Relaxed surfaces of AlFe6Sb3 (P63/m)

Miller indices refer to the conventional cell with roughly a = 9.8 Å, c = 4.2 Å. A slab's termination, or an adsorbate's site, needn't be the most stable one. Unless it was free, the lattice is the bulk crystal's, which may come from another functional.

A (10-10) slab (4 Al, 24 Fe and 12 Sb atoms, net moment 64 μB), relaxed in r2SCAN with the first 17 atoms held:
40
Lattice="4.2269 0 0 0 9.6604 0 0 0 29.7264" pbc="T T F"
Fe 1.057 2.988 11.614
Fe 3.17 4.674 11.906
Fe 1.057 0.156 12.023
Fe 3.17 1.842 12.314
Fe 1.057 7.262 12.635
Al 1.057 4.83 13.359
Sb 3.17 8.866 13.489
Fe 3.17 6.166 13.95
Sb 1.057 1.905 14.13
Fe 3.17 3.65 14.22
Sb 1.057 6.961 15.506
Fe 1.057 4.241 15.826
Fe 3.17 5.419 16.468
Sb 3.17 2.7 16.788
Fe 1.057 6.01 18.074
Sb 3.17 7.755 18.165
Fe 1.057 3.494 18.345
Sb 1.057 1.905 6.961
Fe 1.057 9.244 8.047
Fe 3.17 0.898 8.092
Sb 3.17 7.734 8.326
Fe 1.057 1.258 9.763
Sb 3.17 2.981 9.767
Fe 1.057 8.194 10.208
Sb 1.057 5.581 10.429
Al 3.17 9.655 10.507
Fe 3.17 7.206 11.277
Sb 1.057 0.833 18.764
Al 3.17 4.806 19.031
Fe 3.17 2.281 19.558
Fe 1.057 7.971 19.992
Fe 3.17 9.474 20.088
Fe 1.057 5.375 20.46
Fe 1.057 2.891 20.746
Fe 3.17 6.739 20.757
Al 1.057 0.361 21.682
Fe 3.17 1.642 21.847
Sb 3.17 4.22 21.911
Fe 3.17 8.735 22.258
Sb 1.057 7.19 22.626

A (10-11) slab (6 Al, 36 Fe and 18 Sb atoms, net moment 99.9 μB), relaxed in r2SCAN with the first 22 atoms held:
60
Lattice="9.6604 0 0 4.8302 9.3733 0 0 0 25.6651" pbc="T T F"
Sb 1.905 1.535 10.913
Sb 7.755 6.089 10.98
Al 4.83 0.847 11.261
Fe 7.262 0.201 11.587
Sb 2.7 4.861 11.6
Fe 5.419 4.575 11.745
Fe 4.987 9.028 11.863
Fe 7.818 8.663 12.047
Sb 10.455 7.615 12.577
Fe 3.65 2.569 12.758
Fe 13.154 7.203 12.785
Fe 6.166 2.327 12.88
Fe 6.01 6.962 12.907
Sb 8.866 1.916 13.088
Fe 1.842 0.867 13.618
Fe 4.674 0.503 13.802
Fe 4.241 4.955 13.92
Sb 6.961 4.67 14.065
Fe 12.059 9.33 14.078
Al 4.83 8.684 14.405
Sb 1.905 3.441 14.685
Sb 7.755 7.996 14.752
Sb 4.847 4.66 6.875
Sb 7.189 8.906 7.03
Al 9.874 8.391 7.508
Fe 5.404 6.998 8.017
Fe 12.333 7.492 8.083
Fe 5.122 2.287 8.213
Sb 10.43 5.779 8.354
Fe 7.896 6.797 8.462
Fe 3.42 5.229 8.996
Fe 3.664 0.546 9.093
Fe 6.342 0.233 9.214
Fe 5.914 4.968 9.24
Sb 13.809 9.324 9.16
Fe 6.647 8.358 9.835
Fe 9.498 7.901 10.07
Sb 6.929 2.703 10.21
Fe 4.13 3.048 10.245
Fe 11.971 7.344 10.397
Al 4.786 6.797 10.593
Al 4.874 2.734 15.072
Fe 7.349 2.187 15.268
Fe 5.531 6.482 15.42
Sb 12.392 6.828 15.455
Fe 9.822 1.629 15.595
Fe 3.013 1.173 15.83
Fe 3.746 4.563 16.425
Sb 5.512 0.207 16.506
Fe 12.979 9.298 16.451
Fe 5.997 8.985 16.572
Fe 6.24 4.301 16.669
Fe 1.764 2.734 17.203
Sb 8.89 3.752 17.311
Fe 4.538 7.244 17.452
Fe 6.987 2.038 17.582
Fe 4.257 2.533 17.648
Al 9.447 1.14 18.157
Sb 2.471 0.625 18.636
Sb 4.814 4.87 18.79

A (21-31) slab (10 Al, 60 Fe and 30 Sb atoms, net moment 163.6 μB), relaxed in r2SCAN with the first 38 atoms held:
100
Lattice="10.5446 0 0 1.0363 12.7952 0 0 0 27.1317" pbc="T T F"
Fe 7.109 12.496 11.148
Sb 2.358 12.786 11.16
Fe 3.148 10.115 11.252
Sb 5.954 2.425 11.444
Fe 3.694 4.051 11.578
Fe 3.388 6.745 11.784
Al 1.46 8.416 12.089
Sb 8.546 0.218 12.204
Fe 5.742 10.707 12.303
Fe 11.301 10.878 12.297
Sb 7.46 8.572 12.396
Al 4.002 0.374 12.511
Fe 2.073 2.045 12.816
Fe 1.767 4.739 13.021
Sb 10.053 6.365 13.155
Fe 3.35 11.47 13.348
Sb 4.14 8.799 13.439
Fe 8.082 11.081 13.436
Fe 9.933 9.089 13.452
Fe 6.229 0.639 13.696
Fe 4.379 2.631 13.68
Sb 10.172 2.921 13.692
Fe 0.417 0.25 13.784
Sb 4.259 5.355 13.976
Fe 2 6.981 14.11
Fe 1.694 9.675 14.316
Al 10.31 11.346 14.621
Sb 6.852 3.148 14.736
Fe 3.011 0.842 14.835
Fe 8.57 1.013 14.829
Sb 5.766 11.502 14.928
Al 2.307 3.304 15.043
Fe 10.924 4.975 15.348
Fe 10.618 7.669 15.553
Sb 8.358 9.295 15.687
Fe 0.619 1.605 15.88
Sb 2.445 11.729 15.971
Fe 8.239 12.019 15.984
Sb 5.31 2.767 7.029
Sb 2.414 7.016 7.181
Fe 4.275 5.134 7.444
Al 8.597 7.488 7.475
Sb 3.073 0.767 7.831
Fe 6.493 8.704 7.981
Fe 5.966 11.709 8.164
Fe 6.585 5.933 8.292
Sb 4.076 9.839 8.518
Fe 3.021 3.262 8.579
Fe 1.032 5.225 8.595
Fe 10.795 7.597 8.741
Sb 8.493 12.242 8.748
Fe 4.708 7.211 8.848
Fe 8.809 9.575 8.777
Fe 5.398 1.124 9.151
Fe 5.162 3.928 9.393
Sb 9.091 5.555 9.386
Sb 11.265 10.07 9.636
Al 3.159 5.517 9.659
Fe 2.506 8.001 9.816
Fe 7.463 7.758 9.86
Al 6.738 10.249 10.008
Fe 4.804 11.938 10.259
Fe 3.451 1.756 10.487
Sb 1.196 3.381 10.559
Fe 5.051 8.605 10.844
Fe 1.03 6.139 10.92
Fe 9.77 8.044 10.941
Sb 5.868 5.919 10.995
Fe 8.979 10.501 11.14
Fe 5.333 1.219 15.992
Sb 8.444 5.801 16.136
Fe 4.542 3.676 16.19
Fe 2.737 5.581 16.212
Fe 9.261 3.115 16.288
Sb 2.571 8.339 16.573
Fe 10.861 9.964 16.645
Fe 10.544 12.577 16.873
Al 7.574 1.471 17.124
Fe 1.261 3.719 17.316
Fe 6.849 3.962 17.272
Sb 3.046 1.65 17.495
Al 0.608 6.203 17.472
Sb 5.221 6.165 17.746
Fe 9.149 7.792 17.738
Fe 8.914 10.596 17.981
Fe 9.604 4.509 18.284
Fe 5.503 2.145 18.355
Fe 3.516 4.123 18.39
Sb 6.856 12.273 18.384
Fe 2.735 6.495 18.537
Sb 10.236 1.881 18.614
Fe 0.746 8.457 18.553
Fe 7.727 5.787 18.839
Fe 8.346 0.011 18.968
Fe 7.819 3.016 19.15
Sb 11.239 10.953 19.301
Al 5.715 4.232 19.657
Fe 10.036 6.586 19.688
Sb 1.353 4.704 19.951
Sb 9.001 8.953 20.103

A (12-31) slab (10 Al, 60 Fe and 30 Sb atoms, net moment 164.3 μB), relaxed in r2SCAN with the first 40 atoms held:
100
Lattice="10.5446 0 0 -1.0363 12.7952 0 0 0 27.1103" pbc="T T F"
Fe 4.046 0.559 11.155
Fe 1.622 11.019 11.259
Fe 1.741 1.5 11.61
Sb -0.87 12.053 11.73
Fe 7.397 4.187 11.771
Sb 6.492 1.554 11.895
Sb 9.813 2.619 11.969
Al 3.812 2.946 12.078
Fe 1.585 4.156 12.168
Fe 4.803 5.313 12.204
Fe 9.789 5.332 12.374
Fe 2.462 6.488 12.41
Al 0.234 7.699 12.5
Sb 4.779 8.025 12.61
Sb 8.099 9.091 12.683
Fe 7.195 6.457 12.808
Sb 3.881 11.387 12.849
Fe 2.306 9.145 12.969
Fe 1.389 12.421 13.319
Fe 0.001 10.085 13.423
Fe 5.741 3.489 13.687
Fe 4.352 1.153 13.791
Fe 3.435 4.43 14.142
Sb 1.86 2.188 14.262
Fe 9.091 7.117 14.303
Sb 8.187 4.484 14.427
Sb 0.962 5.549 14.501
Al 5.507 5.876 14.61
Fe 3.279 7.086 14.7
Fe 6.497 8.243 14.736
Fe 0.938 8.262 14.906
Fe 4.157 9.418 14.942
Al 1.929 10.629 15.032
Sb 6.473 10.955 15.142
Sb -0.751 12.021 15.215
Fe 8.889 9.387 15.34
Sb 6.612 1.522 15.381
Fe 4 12.075 15.501
Fe 4.12 2.556 15.851
Fe 2.731 0.22 15.955
Sb 1.32 1.974 7.339
Al 7.426 1.913 7.374
Sb 5.036 3.178 7.372
Fe -0.064 11.957 7.402
Fe 9.592 0.768 7.563
Sb 9.311 9.468 7.564
Fe 3.713 0.921 7.842
Sb 0.255 5.593 7.813
Fe 9.562 3.189 8.037
Fe 8.447 6.709 8.509
Fe 7.163 4.144 8.627
Fe 0.919 10.298 8.954
Sb 3.457 11.528 9.03
Sb 6.731 12.493 9.065
Fe -0.098 7.807 9.197
Fe 9.11 11.49 9.211
Fe 5.627 1.312 9.32
Al 0.997 12.783 9.546
Fe 3.105 2.36 9.644
Fe 10.4 1.206 9.74
Fe 0.819 3.52 9.803
Fe 8.091 2.38 9.886
Al 9.151 4.766 9.995
Sb 3.145 5.052 10.014
Sb 6.386 6.25 10.131
Fe 5.45 3.566 10.262
Sb 2.161 8.426 10.334
Fe 0.772 6.013 10.563
Fe -0.502 9.584 10.813
Fe 8.848 7.083 10.97
Fe 7.438 6.491 16.141
Fe 6.243 3.991 16.298
Fe 4.97 7.561 16.547
Sb 3.58 5.149 16.777
Fe 0.291 10.008 16.848
Sb 9.9 7.325 16.979
Sb 2.597 8.523 17.097
Al 7.134 8.809 17.116
Fe 8.195 11.194 17.224
Fe 4.922 10.055 17.307
Fe 5.886 12.368 17.37
Fe 2.637 11.215 17.466
Al 4.744 0.792 17.565
Fe 0.115 12.263 17.79
Fe 7.176 2.085 17.9
Fe 5.839 5.768 17.914
Sb 9.554 1.082 18.045
Sb 2.284 2.047 18.081
Fe 4.822 3.277 18.157
Fe 9.123 9.431 18.483
Fe 7.839 6.866 18.601
Fe 6.724 10.386 19.073
Sb 5.487 7.981 19.297
Fe 2.029 12.654 19.268
Fe 7.73 0.012 19.548
Sb 6.975 4.106 19.547
Fe 5.805 1.617 19.708
Sb 0.705 10.396 19.738
Al 8.86 11.662 19.737
Sb 4.421 11.601 19.771

A (20-21) slab (8 Al, 48 Fe and 24 Sb atoms, net moment 132.2 μB), relaxed in r2SCAN with the first 34 atoms held:
80
Lattice="9.6604 0 0 4.8302 11.8937 0 0 0 25.6775" pbc="T T F"
Fe 9.817 2.356 10.567
Fe 6.166 5.214 10.684
Sb 7.755 11.183 10.662
Fe 4.241 8.036 10.837
Fe 2.988 2.069 10.857
Sb 8.866 4.89 11.012
Sb 6.961 7.811 11.064
Sb 12.36 10.215 11.64
Sb 5.625 1.243 11.693
Fe 1.842 4.064 11.847
Fe 5.419 9.99 11.867
Fe 8.324 0.919 12.02
Sb 11.565 6.843 12.043
Fe 4.674 3.776 12.137
Fe 1.18 0.728 12.212
Fe 7.229 3.346 12.572
Al 4.83 6.301 12.591
Al 9.66 2.837 13.087
Fe 7.262 5.792 13.105
Fe 9.817 5.361 13.541
Fe 3.65 8.409 13.465
Sb 2.925 2.294 13.635
Fe 6.166 8.219 13.658
Fe 2.988 5.074 13.831
Fe 13.901 11.041 13.81
Sb 8.866 7.894 13.985
Sb 6.961 10.816 14.038
Sb 7.53 1.326 14.613
Sb 5.625 4.247 14.666
Fe 0.589 1.101 14.841
Fe 11.503 7.068 14.82
Fe 8.324 3.923 14.993
Sb 11.565 9.848 15.016
Fe 4.674 6.781 15.11
Sb 10.007 11.861 6.772
Sb 6.95 8.783 6.956
Al 4.342 8.941 7.044
Fe 12.47 11.217 7.521
Fe 5.332 11.155 7.644
Fe 3.714 2.028 7.739
Sb 8.99 1.652 7.836
Fe 6.356 2.065 7.949
Sb 6.686 4.802 7.99
Fe 7.782 11.115 7.97
Fe 4.094 5.149 8.13
Sb 12.307 7.387 8.492
Fe 1.783 1.062 8.941
Sb 1.928 3.771 8.93
Fe 5.424 7.129 8.869
Fe 13.252 9.756 9.234
Fe 4.677 0.675 9.331
Fe 6.037 9.604 9.331
Al 4.854 3.281 9.632
Fe 7.177 0.329 9.677
Fe 7.312 2.834 10.096
Al 4.797 11.749 10.117
Fe 3.67 5.431 10.469
Fe 10.821 3.706 15.209
Fe 7.179 6.303 15.582
Al 4.863 9.282 15.56
Al 9.636 5.856 16.045
Fe 7.313 8.809 16
Fe 9.814 8.462 16.347
Fe 13.284 11.427 16.346
Fe 6.069 11.275 16.443
Sb 2.902 5.366 16.747
Fe 12.707 8.075 16.737
Fe 9.067 2.008 16.808
Sb 2.184 1.75 17.186
Fe 10.397 3.988 17.548
Sb 7.805 4.335 17.688
Fe 8.134 7.073 17.729
Fe 11.539 9.916 17.707
Sb 5.5 7.485 17.841
Fe 10.776 7.109 17.939
Fe 4.328 9.876 18.033
Fe 6.851 9.814 18.157
Al 0.488 0.196 18.634
Sb 7.541 0.354 18.721
Sb 9.314 9.17 18.905

A (11-21) slab (8 Al, 48 Fe and 24 Sb atoms, net moment 131.1 μB), relaxed in r2SCAN with the first 26 atoms held:
80
Lattice="10.5446 0 0 -2.7307 10.1849 0 0 0 26.9673" pbc="T T F"
Fe 6.85 2.632 11.475
Fe 6.01 7.306 11.486
Fe -1.317 8.418 11.808
Fe 3.669 8.393 11.978
Fe 8.777 3.994 12.311
Fe 6.887 9.505 12.3
Al 7.39 0.47 12.688
Fe 1.075 9.376 12.677
Fe -0.379 6.282 12.791
Sb 1.39 0.759 12.876
Sb 6.286 4.879 13.024
Sb 4.71 1.772 13.212
Fe 9.462 1.754 13.502
Fe 7.86 7.08 13.466
Sb 2.067 7.062 13.756
Sb 0.492 3.955 13.943
Sb 5.388 8.075 14.092
Fe 7.157 2.552 14.176
Al -0.613 8.364 14.279
Fe 2.972 9.643 14.29
Fe 8.545 4.84 14.656
Fe 7.704 9.514 14.667
Fe 3.108 0.441 14.989
Fe 8.094 0.417 15.159
Fe 0.768 1.528 15.481
Fe -0.073 6.202 15.492
Sb 1.741 5.435 6.645
Sb 8.098 3.789 7.146
Al 5.854 5.273 7.422
Fe 3.708 6.969 7.378
Sb 4.82 9.441 7.542
Fe 1.162 7.818 7.987
Fe -0.461 5.313 8.134
Fe 5.319 0.185 8.541
Fe 3.752 4.861 8.489
Fe 7.827 6.144 8.661
Fe 7.338 1.622 9.063
Fe 5.433 7.076 9.099
Fe 1.785 6.025 9.215
Sb 4.988 2.685 9.254
Al 3.15 8.211 9.551
Sb 7.589 8.63 9.556
Fe -0.604 7.161 9.654
Fe 8.377 3.999 9.752
Sb 0.369 9.664 9.874
Fe 6.121 4.906 10.254
Fe 5.167 9.649 10.306
Sb 0.281 4.633 10.671
Sb 9.401 1.706 10.755
Fe 5.509 0.281 10.964
Sb 3.678 5.781 11.078
Al 8.207 6.14 11.149
Fe 1.344 7.443 11.179
Fe 5.434 1.392 15.788
Al 9.115 2.694 15.818
Sb 3.1 3.053 15.89
Fe 1.268 8.553 16.003
Sb 7.921 7.128 16.213
Sb 6.497 4.201 16.296
Fe 0.656 3.928 16.713
Fe -1.12 9.37 16.661
Sb 3.678 9.355 17.093
Fe 8.945 4.835 17.215
Fe 7.382 1.674 17.314
Sb 9.733 0.205 17.411
Al 3.627 0.623 17.416
Sb 1.79 6.149 17.714
Fe 4.993 2.809 17.753
Fe 1.344 1.759 17.869
Fe -0.561 7.212 17.905
Fe 9.496 2.69 18.306
Fe 1.459 8.649 18.427
Fe 3.025 3.974 18.478
Fe 7.239 3.521 18.833
Fe 5.615 1.016 18.98
Sb -0.774 9.578 19.425
Al 0.924 3.561 19.546
Fe 3.069 1.865 19.589
Sb -1.32 5.046 19.821
Sb 5.037 3.399 20.322

A (0001) slab (6 Al, 36 Fe and 18 Sb atoms, net moment 100.5 μB), relaxed in r2SCAN:
60
Lattice="9.6604 0 0 -4.8302 8.3661 0 0 0 24.8473" pbc="T T F"
Sb 0.847 2.991 6.771
Sb -2.664 6.138 6.771
Sb 1.817 7.604 6.771
Al 0 5.577 7.034
Fe 5.839 1.768 7.226
Fe 3.442 2.426 7.226
Fe 5.21 4.173 7.226
Fe -1.759 3.665 7.34
Fe 2.536 5.01 7.34
Fe -0.777 8.057 7.34
Fe -0.18 4.104 9.211
Fe 1.366 6.158 9.211
Fe -1.186 6.47 9.211
Fe 5.425 0.28 9.252
Sb 2.583 0.692 9.266
Sb 7.769 1.89 9.266
Al 4.83 2.789 9.329
Fe 2.36 3.528 9.252
Fe 6.705 4.558 9.252
Sb 4.138 5.783 9.266
Al 0 5.577 11.329
Fe 5.997 1.9 11.392
Fe 3.477 2.223 11.392
Sb 0.785 2.68 11.366
Fe -1.841 3.802 11.358
Fe 5.016 4.243 11.392
Fe 2.458 4.871 11.358
Sb -2.901 6.346 11.366
Sb 2.116 7.706 11.366
Fe -0.617 8.059 11.358
Fe 5.447 0.307 13.489
Sb 2.714 0.66 13.482
Sb 7.732 2.02 13.482
Al 4.83 2.789 13.518
Fe 2.372 3.495 13.489
Fe -0.186 4.123 13.455
Fe 6.671 4.564 13.489
Sb 4.045 5.686 13.482
Fe 1.353 6.143 13.455
Fe -1.167 6.466 13.455
Al 0 5.577 15.518
Fe 6.016 1.896 15.636
Fe 3.464 2.208 15.636
Sb 0.692 2.583 15.581
Fe -1.875 3.808 15.595
Fe 5.01 4.262 15.636
Fe 2.47 4.838 15.595
Sb -2.939 6.476 15.581
Sb 2.248 7.674 15.581
Fe -0.595 8.086 15.595
Fe 5.607 0.309 17.507
Fe 2.294 3.356 17.507
Fe 6.59 4.701 17.507
Fe -0.38 4.194 17.622
Fe 1.388 5.94 17.622
Fe -1.009 6.598 17.622
Al 4.83 2.789 17.813
Sb 3.013 0.762 18.076
Sb 7.494 2.228 18.076
Sb 3.984 5.376 18.076

A (30-31) slab (10 Al, 60 Fe and 30 Sb atoms, net moment 164.4 μB), relaxed in r2SCAN with the first 38 atoms held:
100
Lattice="9.6604 0 0 4.8302 15.1919 0 0 0 26.0124" pbc="T T F"
Fe 1.842 2.299 10.968
Fe 4.674 2.075 11.309
Al 4.83 4.639 11.26
Sb 10.455 14.695 11.369
Fe 4.241 9.526 11.528
Fe 3.65 6.877 11.705
Fe 7.229 1.737 11.82
Sb 6.961 9.35 11.795
Fe 13.154 14.441 11.754
Fe 7.262 4.24 11.864
Fe 6.166 6.728 11.931
Sb 12.36 11.82 11.889
Fe 6.01 14.292 11.98
Fe 5.419 11.644 12.156
Sb 8.866 6.475 12.315
Al 9.66 1.339 12.424
Fe 9.817 3.903 12.375
Fe 2.988 3.678 12.716
Sb 11.565 8.592 12.944
Sb 2.925 0.914 13.068
Fe 11.503 5.828 13.296
Fe 4.674 5.603 13.637
Al 4.83 8.167 13.588
Sb 5.625 3.031 13.697
Fe 4.241 13.054 13.856
Fe 3.65 10.406 14.033
Fe 8.324 2.777 14.081
Fe 7.229 5.266 14.148
Sb 6.961 12.878 14.123
Sb 7.53 0.156 14.217
Fe 7.262 7.768 14.192
Fe 1.18 2.628 14.307
Fe 6.166 10.256 14.259
Fe 5.419 15.172 14.484
Sb 8.866 10.003 14.643
Fe 9.817 7.431 14.703
Al 9.66 4.867 14.752
Fe 2.988 7.206 15.044
Sb 6.56 2.189 7.12
Sb 10.184 12.343 7.143
Al 4.316 9.786 7.437
Sb 13.907 14.38 7.501
Sb 6.98 9.449 7.582
Fe 12.671 12.024 7.632
Fe 11.239 14.722 7.59
Fe 5.157 7.358 7.659
Fe 5.476 11.982 7.817
Fe 5.085 4.277 8.016
Fe 7.872 11.861 8.234
Sb 1.986 1.6 8.272
Fe 6.697 14.116 8.711
Al 4.769 1.168 8.815
Fe 9.38 13.846 9.081
Sb 2.764 8.373 9.226
Sb 6.796 5.888 9.308
Fe 4.059 6.067 9.343
Fe 7.305 0.751 9.516
Fe 11.956 13.359 9.531
Fe 3.583 3.289 9.553
Fe 3.637 10.878 9.593
Fe 6.296 3.12 9.752
Fe 5.449 8.278 9.838
Fe 6.091 10.764 9.776
Sb 8.922 2.96 9.938
Fe 0.172 0.382 10.044
Al 4.809 13.035 10.067
Fe 3.051 0.232 10.408
Sb 1.89 5.079 10.563
Sb 7.778 12.622 10.782
Sb 11.543 12.075 15.23
Sb 2.94 4.427 15.449
Fe 11.44 9.273 15.605
Al 4.851 11.663 15.945
Fe 4.658 9.124 15.968
Sb 5.568 6.546 16.075
Fe 9.042 1.227 16.175
Fe 13.23 13.934 16.236
Fe 8.194 6.386 16.26
Fe 6.023 13.82 16.419
Fe 10.908 6.216 16.459
Fe 7.186 8.755 16.496
Fe 7.364 11.338 16.482
Fe 10.432 3.438 16.67
Sb 7.695 3.618 16.704
Sb 2.066 1.133 16.786
Fe 9.94 10.851 16.931
Al 9.722 8.338 17.197
Fe 12.623 10.582 17.301
Sb 2.844 7.906 17.741
Fe 11.449 12.837 17.778
Fe 9.406 5.229 17.996
Fe 4.184 12.715 18.195
Sb 7.511 0.057 18.43
Fe 9.333 2.148 18.353
Fe 8.082 9.975 18.422
Fe 6.65 12.674 18.38
Sb 5.413 10.318 18.511
Al 5.344 14.911 18.575
Sb 7.931 7.317 18.892
Sb 9.137 12.355 18.87
